Relaxed surfaces of PtPd2Ni2 (R-3m)

Miller indices refer to the conventional cell with roughly a = 2.7 Å, c = 31.9 Å. A slab's termination, or an adsorbate's site, needn't be the most stable one. Unless it was free, the lattice is the bulk crystal's, which may come from another functional.

A (0001) slab (4 Ni, 4 Pd and 2 Pt atoms), relaxed in r2SCAN:
10
Lattice="2.7176 0 0 -1.3588 2.3535 0 0 0 33.2758" pbc="T T F"
Pd 0 1.569 7.161
Ni 0 0 9.18
Pt 1.359 0.784 11.294
Ni 0 1.569 13.42
Pd 0 0 15.46
Pd 1.359 0.784 17.816
Ni 0 1.569 19.855
Pt 0 0 21.982
Ni 1.359 0.784 24.096
Pd 0 1.569 26.115

A (0001) slab with H added as an adsorbate (1 H, 28 Ni, 28 Pd and 14 Pt atoms, net moment 0.6 μB), relaxed in r2SCAN with the first 35 atoms held:
71
Lattice="-1.3588 7.0604 0 -6.7939 2.3535 0 0 0 33.2758" pbc="T T F"
Pd -2.718 1.569 5.911
Pd -6.794 3.922 5.911
Pd -4.076 3.922 5.911
Pd -1.359 3.922 5.911
Pd -5.435 6.276 5.911
Pd -2.718 6.276 5.911
Pd -6.794 8.629 5.911
Ni 0 0 7.93
Ni -4.076 2.353 7.93
Ni -1.359 2.353 7.93
Ni -5.435 4.707 7.93
Ni -2.718 4.707 7.93
Ni -6.794 7.06 7.93
Ni -4.076 7.06 7.93
Pt -1.359 0.784 10.044
Pt -5.435 3.138 10.044
Pt -2.718 3.138 10.044
Pt -6.794 5.491 10.044
Pt -4.076 5.491 10.044
Pt -1.359 5.491 10.044
Pt -5.435 7.845 10.044
Ni -2.718 1.569 12.17
Ni -6.794 3.922 12.17
Ni -4.076 3.922 12.17
Ni -1.359 3.922 12.17
Ni -5.435 6.276 12.17
Ni -2.718 6.276 12.17
Ni -6.794 8.629 12.17
Pd 0 0 14.21
Pd -4.076 2.353 14.21
Pd -1.359 2.353 14.21
Pd -5.435 4.707 14.21
Pd -2.718 4.707 14.21
Pd -6.794 7.06 14.21
Pd -4.076 7.06 14.21
Pd -1.359 0.784 16.568
Pd -5.435 3.138 16.568
Pd -2.718 3.138 16.565
Pd -6.793 5.491 16.569
Pd -4.076 5.492 16.569
Pd -1.359 5.492 16.568
Pd -5.436 7.845 16.569
Ni -2.72 1.572 18.607
Ni -6.796 3.918 18.61
Ni -4.072 3.923 18.607
Ni -1.36 3.919 18.607
Ni -5.435 6.276 18.614
Ni -2.713 6.276 18.61
Ni -6.796 8.634 18.61
Pt 0 0 20.748
Pt -4.078 2.356 20.734
Pt -1.36 2.351 20.734
Pt -5.436 4.704 20.727
Pt -2.715 4.708 20.734
Pt -6.796 7.063 20.727
Pt -4.074 7.061 20.727
Ni -2.718 3.138 22.844
Ni -6.794 5.489 22.839
Ni -4.074 5.492 22.839
Ni -5.437 7.847 22.839
Ni -1.362 0.783 22.854
Ni -5.435 3.142 22.854
Ni -1.356 5.49 22.854
Pd -5.435 6.276 24.846
Pd -2.724 1.572 24.864
Pd -6.792 3.944 24.907
Pd -4.07 3.926 24.864
Pd -1.358 3.915 24.864
Pd -2.737 6.267 24.907
Pd -6.776 8.617 24.907
H 0 0 25.77

A (0001) slab with H added as an adsorbate (1 H, 28 Ni, 28 Pd and 14 Pt atoms, net moment 0.6 μB), relaxed in r2SCAN with the first 35 atoms held:
71
Lattice="-1.3588 7.0604 0 -6.7939 2.3535 0 0 0 33.2758" pbc="T T F"
Pd -2.718 1.569 5.911
Pd -6.794 3.922 5.911
Pd -4.076 3.922 5.911
Pd -1.359 3.922 5.911
Pd -5.435 6.276 5.911
Pd -2.718 6.276 5.911
Pd -6.794 8.629 5.911
Ni 0 0 7.93
Ni -4.076 2.353 7.93
Ni -1.359 2.353 7.93
Ni -5.435 4.707 7.93
Ni -2.718 4.707 7.93
Ni -6.794 7.06 7.93
Ni -4.076 7.06 7.93
Pt -1.359 0.784 10.044
Pt -5.435 3.138 10.044
Pt -2.718 3.138 10.044
Pt -6.794 5.491 10.044
Pt -4.076 5.491 10.044
Pt -1.359 5.491 10.044
Pt -5.435 7.845 10.044
Ni -2.718 1.569 12.17
Ni -6.794 3.922 12.17
Ni -4.076 3.922 12.17
Ni -1.359 3.922 12.17
Ni -5.435 6.276 12.17
Ni -2.718 6.276 12.17
Ni -6.794 8.629 12.17
Pd 0 0 14.21
Pd -4.076 2.353 14.21
Pd -1.359 2.353 14.21
Pd -5.435 4.707 14.21
Pd -2.718 4.707 14.21
Pd -6.794 7.06 14.21
Pd -4.076 7.06 14.21
Pd -1.359 0.784 16.568
Pd -5.436 3.138 16.567
Pd -2.717 3.137 16.567
Pd -6.793 5.492 16.57
Pd -4.076 5.492 16.567
Pd -1.359 5.491 16.57
Pd -5.436 7.846 16.57
Ni -2.715 1.568 18.61
Ni -6.796 3.921 18.61
Ni -4.076 3.922 18.605
Ni -1.361 3.914 18.612
Ni -5.427 6.278 18.612
Ni -2.718 6.278 18.61
Ni -6.799 8.636 18.612
Pt -0.002 0.002 20.744
Pt -4.077 2.353 20.73
Pt -1.36 2.351 20.744
Pt -5.435 4.708 20.73
Pt -2.717 4.706 20.73
Pt -6.794 7.06 20.724
Pt -4.073 7.061 20.744
Ni -5.437 3.146 22.843
Ni -2.723 3.132 22.843
Ni -6.785 5.491 22.845
Ni -4.068 5.489 22.843
Ni -1.364 5.484 22.845
Ni -5.439 7.853 22.845
Ni -1.359 0.784 22.863
Pd -2.737 1.582 24.917
Pd -6.772 3.933 24.917
Pd -4.076 3.922 24.857
Pd -1.358 3.927 24.86
Pd -5.44 6.274 24.86
Pd -2.719 6.252 24.917
Pd -6.79 8.627 24.86
H -1.359 0.784 25.759

A (0001) slab with O2H added as an adsorbate (1 H, 28 Ni, 2 O, 28 Pd and 14 Pt atoms), relaxed in r2SCAN with the first 35 atoms held:
73
Lattice="-1.3588 7.0604 0 -6.7939 2.3535 0 0 0 33.2758" pbc="T T F"
Pd -2.718 1.569 5.911
Pd -6.794 3.922 5.911
Pd -4.076 3.922 5.911
Pd -1.359 3.922 5.911
Pd -5.435 6.276 5.911
Pd -2.718 6.276 5.911
Pd -6.794 8.629 5.911
Ni 0 0 7.93
Ni -4.076 2.353 7.93
Ni -1.359 2.353 7.93
Ni -5.435 4.707 7.93
Ni -2.718 4.707 7.93
Ni -6.794 7.06 7.93
Ni -4.076 7.06 7.93
Pt -1.359 0.784 10.044
Pt -5.435 3.138 10.044
Pt -2.718 3.138 10.044
Pt -6.794 5.491 10.044
Pt -4.076 5.491 10.044
Pt -1.359 5.491 10.044
Pt -5.435 7.845 10.044
Ni -2.718 1.569 12.17
Ni -6.794 3.922 12.17
Ni -4.076 3.922 12.17
Ni -1.359 3.922 12.17
Ni -5.435 6.276 12.17
Ni -2.718 6.276 12.17
Ni -6.794 8.629 12.17
Pd 0 0 14.21
Pd -4.076 2.353 14.21
Pd -1.359 2.353 14.21
Pd -5.435 4.707 14.21
Pd -2.718 4.707 14.21
Pd -6.794 7.06 14.21
Pd -4.076 7.06 14.21
Pd -1.356 0.785 16.568
Pd -5.432 3.139 16.568
Pd -2.713 3.139 16.569
Pd -6.789 5.492 16.569
Pd -4.072 5.492 16.568
Pd -1.355 5.492 16.569
Pd -5.432 7.846 16.568
Ni -2.713 1.57 18.609
Ni -6.79 3.923 18.608
Ni -4.075 3.922 18.61
Ni -1.354 3.92 18.61
Ni -5.428 6.281 18.611
Ni -2.711 6.276 18.611
Ni -6.788 8.633 18.616
Pt -6.788 2.352 20.738
Pt -4.072 2.354 20.738
Pt -1.353 2.354 20.739
Pt -5.43 4.708 20.732
Pt -2.712 4.707 20.734
Pt -6.787 7.061 20.734
Pt -4.071 7.062 20.737
Ni -1.352 0.791 22.849
Ni -4.074 5.493 22.846
Ni -2.714 3.124 22.855
Ni -5.472 3.165 22.872
Ni -1.342 5.449 22.861
Ni -6.786 5.485 22.855
Ni -5.389 7.882 22.875
Pd -2.691 1.559 24.925
Pd -6.798 3.907 24.919
Pd -4.083 3.923 24.858
Pd -1.353 3.935 24.893
Pd -5.423 6.274 24.861
Pd -2.709 6.255 24.852
Pd -6.774 8.627 24.86
O -1.361 1.724 26.711
O -1.281 3.137 27.121
H -2.116 3.236 27.599
